Relaxed surfaces of NbZrY5O12 (P1)

Miller indices refer to the conventional cell with roughly a = 6.4 Å, b = 6.4 Å, c = 6.4 Å, alpha = 98.8°, beta = 98.8°, gamma = 98.8°. A slab's termination, or an adsorbate's site, needn't be the most stable one. Unless it was free, the lattice is the bulk crystal's, which may come from another functional.

A (111) slab (4 Nb, 48 O, 20 Y and 4 Zr atoms), relaxed in r2SCAN with the first 32 atoms held:
76
Lattice="9.708 0 0 4.8181 8.4332 0 0 0 26.7836" pbc="T T F"
O 11.666 5.464 11.317
O 8.434 4.26 11.367
O 8.849 7.526 11.358
Zr 7.43 6.071 11.689
Y 10.501 3.583 11.756
Y 11.177 7.548 11.754
Nb 9.731 0.134 11.92
Y 3.365 1.132 12.093
Y 7.082 2.601 12.135
Y 4.014 5.124 12.106
O 5.59 1.061 12.522
O 6.107 4.631 12.529
O 2.826 3.209 12.622
O 9.103 1.722 12.931
O 13.396 7.276 12.935
O 6.494 8.242 12.986
O 8.113 6.013 13.798
O 10.384 4.092 14.033
O 10.832 7.074 13.988
O 3.594 1.49 14.441
O 6.826 2.693 14.391
O 4.009 4.755 14.432
Y 5.661 0.812 14.83
Zr 2.59 3.3 14.763
Y 6.337 4.777 14.827
Nb 9.709 5.797 14.993
Y 8.882 2.353 15.18
Y 13.051 6.795 15.167
Y 7.06 8.264 15.209
O 1.267 1.861 15.603
O 5.568 6.724 15.596
O 7.695 0.438 15.695
O 3.17 3.275 7.861
O 6.068 4.216 7.913
O 5.532 1.2 7.966
O 6.775 8.235 8.199
O 8.862 1.803 8.273
O 13.266 7.186 8.289
Y 1.465 1.869 8.684
Nb 4.854 2.93 8.684
Y 5.625 6.407 8.71
Zr 7.428 0.485 8.794
Y 8.136 3.837 9.082
Y 12.035 5.366 9.107
Y 8.806 8 9.099
O 10.404 3.903 9.347
O 10.891 7.346 9.432
O 7.683 5.981 9.527
O 3.676 1.62 9.887
O 6.577 2.522 9.932
O 4.298 4.586 9.881
O 8.071 0.348 10.779
O 1.082 1.437 10.872
O 5.537 6.91 10.932
O 8.592 4.474 16.001
O 9.037 7.358 15.996
O 11.356 5.545 16.09
O 3.249 3.289 16.812
O 5.461 1.231 17.015
O 6.035 4.285 17.026
O 6.763 8.383 17.488
O 8.902 1.922 17.557
O 13.324 7.211 17.574
Zr 7.307 0.595 17.753
Y 1.561 2.11 17.832
Y 5.697 6.39 17.84
Nb 4.852 3.032 18.18
Y 8.225 4.03 18.22
Y 8.854 7.997 18.222
Y 11.925 5.553 18.281
O 10.431 4.021 18.641
O 7.759 6.109 18.695
O 10.98 7.545 18.717
O 6.564 2.494 18.942
O 3.623 1.753 18.952
O 4.28 4.682 18.966

A (20-1) slab (4 Nb, 48 O, 20 Y and 4 Zr atoms), relaxed in r2SCAN with the first 33 atoms held:
76
Lattice="6.3679 0 0 -2.9851 13.0577 0 0 0 26.4517" pbc="T T F"
O 0.028 11.107 11.05
O 0.059 3.563 11.063
O -0.068 7.813 11.288
O 3.772 9.367 11.295
Y 1.196 13.055 11.536
Zr 4.39 3.502 11.674
Y 1.481 9.482 11.671
Y 0.93 5.558 11.85
Nb 4.372 7.525 11.764
Y -1.963 11.503 11.842
Y 1.232 1.98 12.023
O 4.914 5.618 12.077
O 2.477 7.228 12.24
O 2.518 3.91 12.43
O 2.266 0.133 12.718
O 5.148 1.744 12.749
O 2.285 11.497 12.664
O -1.721 7.849 13.703
O 1.242 9.419 13.867
O 1.039 5.571 14.076
O -1.915 11.085 14.089
O 0.943 2.278 14.314
O 4.783 3.831 14.322
Y 2.207 7.519 14.562
Y 2.492 3.946 14.698
Zr 2.415 11.024 14.7
Nb 5.383 1.989 14.791
Y 1.941 0.023 14.876
Y -0.952 5.967 14.869
Y -0.742 9.502 15.049
O 5.925 0.083 15.103
O 3.488 1.693 15.266
O 0.544 11.432 15.457
O 2.437 7.601 7.804
O 2.198 3.605 7.92
O -0.841 5.727 7.893
O -1.059 9.185 8.141
O 1.846 0.258 8.328
O 5.758 1.789 8.303
Y 3.32 5.541 8.44
Y 3.438 1.996 8.637
Y 0.153 4.022 8.784
Y 0.296 7.457 8.756
Zr 3.438 8.94 8.911
Y -0.137 11.078 8.871
Nb 0.049 0.096 8.964
O 1.496 12.683 9.114
O -2.469 11.215 9.198
O 1.493 9.511 9.4
O 4.28 3.907 9.669
O 1.364 5.71 9.675
O 4.092 7.217 9.833
O 0.176 0.36 10.813
O 3.175 1.838 10.785
O 3.28 5.95 15.647
O 3.249 9.166 15.691
O 0.328 7.73 15.829
O 5.719 2.387 16.661
O 2.159 3.864 16.896
O -0.894 5.641 17.079
O -0.955 13.045 17.111
O 2.845 11.283 17.153
O -1.077 9.861 17.496
Nb 3.36 9.376 17.567
Y -0.003 0.52 17.723
Zr 3.33 5.432 17.702
Y 0.594 11.513 17.691
Y 3.111 1.995 17.841
Y 0.023 7.508 17.927
Y 0.186 3.962 18.11
O 3.981 7.634 18.141
O 1.624 9.261 18.321
O 4.374 0.279 18.536
O 1.48 5.933 18.525
O 4.222 3.911 18.658
O 1.125 2.07 18.789

A (01-2) slab (4 Nb, 48 O, 20 Y and 4 Zr atoms), relaxed in r2SCAN with the first 34 atoms held:
76
Lattice="6.4431 0 0 2.8893 12.9971 0 0 0 26.4727" pbc="T T F"
O 7.191 8.964 11.034
O 4.492 0.294 11.139
O 4.397 3.594 11.078
O 0.646 1.822 11.257
Y 3.24 5.488 11.563
Nb 0.007 0.018 11.748
Y 2.958 1.969 11.688
Y 6.439 3.983 11.751
Y 2.893 9.024 11.767
Y 6.405 11.026 11.856
Zr 6.075 7.522 11.99
O 8.693 11.185 12.261
O 4.777 12.662 12.277
O 4.972 9.315 12.456
O 2.075 3.935 12.553
O 5.215 5.707 12.693
O 2.162 7.081 12.813
O 6.075 0.497 13.66
O 3.375 1.82 13.853
O 6.239 3.431 14.039
O 6.429 7.758 14.144
O 6.334 11.059 14.083
O 2.583 9.286 14.262
Y 5.177 12.952 14.568
Y 4.895 9.433 14.693
Y 1.941 3.491 14.772
Nb 1.945 7.482 14.753
Y 8.376 11.447 14.756
Y 5.453 5.494 14.861
Zr 5.123 1.989 14.995
O 1.298 5.653 15.266
O 3.825 7.129 15.282
O 4.02 3.782 15.461
O 4.013 11.399 15.558
O 5.166 12.935 7.829
O 5.19 9.114 7.935
O 8.102 11.445 8.002
O 5.28 1.543 8.187
O 8.021 7.301 8.211
O 5.54 5.82 8.288
Y 4.051 11.016 8.485
Y 3.914 7.519 8.644
Y 7.236 9.547 8.768
Zr 6.937 12.96 8.806
Y 0.928 1.466 8.896
Y 4.483 3.512 8.894
Nb 7.313 5.686 8.953
O 2.833 5.167 9.198
O 6.809 3.749 9.251
O 2.98 1.956 9.449
O 2.973 9.372 9.538
O 5.998 11.202 9.703
O 3.303 12.564 9.933
O 7.138 6.03 10.789
O 4.37 7.318 10.788
O 1.136 1.517 15.71
O 4.23 0.23 15.764
O 7.86 8 16.539
O 5.292 9.285 16.889
O 8.184 11.02 16.962
O 5.49 2.278 17.223
O 5.401 5.504 17.152
O 1.532 3.688 17.322
Nb 1.035 1.793 17.548
Y 3.874 3.931 17.662
Y 7.464 6.057 17.659
Y 3.958 10.901 17.76
Y 4.317 7.475 17.853
Y 7.364 12.892 17.886
Zr 7.204 9.446 18.006
O 2.807 1.543 18.173
O 0.302 0.154 18.298
O 3.018 5.778 18.443
O 2.828 9.186 18.573
O 6.145 11.171 18.635
O 6.371 7.693 18.775

A (1-20) slab (4 Nb, 48 O, 20 Y and 4 Zr atoms), relaxed in r2SCAN with the first 34 atoms held:
76
Lattice="6.3892 0 0 2.9942 13.1568 0 0 0 26.3798" pbc="T T F"
O 6.259 3.553 10.925
O 6.343 11.075 11.051
O 2.796 9.393 11.242
O 6.508 8.075 11.289
Y 5.195 13.129 11.44
Zr 4.949 9.617 11.615
Y 1.964 3.507 11.687
Nb 2.005 7.541 11.72
Y 8.4 11.542 11.713
Y 5.409 5.482 11.772
Y 5.194 1.952 11.963
O 1.324 5.721 12.126
O 3.918 7.183 12.151
O 4.138 11.449 12.412
O 3.975 3.85 12.485
O 4.133 0.104 12.619
O 1.182 1.584 12.742
O 5.24 9.363 13.637
O 1.823 7.874 13.659
O 8.26 11.091 13.919
O 5.35 5.456 14.045
O 1.803 3.775 14.236
O 5.515 2.457 14.283
Y 4.202 7.511 14.434
Zr 3.955 3.999 14.608
Nb 1.011 1.923 14.713
Y 7.406 5.924 14.707
Y 3.965 11.046 14.68
Y 7.41 13.02 14.766
Y 7.194 9.491 14.957
O 0.331 0.103 15.119
O 2.924 1.565 15.144
O 3.145 5.831 15.405
O 5.976 11.389 15.479
O 4.056 7.493 7.724
O 7.242 5.715 7.806
O 4.153 3.492 7.869
O 7.276 9.236 8.02
O 0.881 1.784 8.176
O 4.635 0.677 8.347
Y 3.058 5.607 8.367
Zr 2.967 2.132 8.674
Y 6.285 4.003 8.695
Y 6.077 7.453 8.653
Y 2.914 9.003 8.794
Y 6.423 11.021 8.827
Nb 6.362 0.139 8.882
O 8.743 11.438 9.055
O 4.921 12.738 9.097
O 2.109 3.838 9.471
O 4.939 9.532 9.498
O 5.037 5.663 9.61
O 2.214 7.144 9.822
O 3.276 1.798 10.637
O 6.267 0.361 10.73
O 6.079 7.733 15.715
O 3.125 9.089 15.691
O 0.796 2.271 16.605
O 4.301 3.728 16.621
O 7.311 5.598 16.91
O 3.715 11.318 17.056
O 7.361 12.921 17.05
Nb 3.057 9.403 17.541
O 7.563 10.076 17.489
Zr 5.859 11.525 17.509
Y 6.423 0.4 17.573
Y 3.27 1.955 17.67
Y 3.095 5.398 17.664
Y 6.395 7.392 17.828
Y 6.313 3.871 17.994
O 2.395 7.732 18.142
O 4.863 9.352 18.183
O 2.104 0.02 18.348
O 5.128 5.824 18.512
O 5.276 1.962 18.582
O 2.143 3.669 18.56
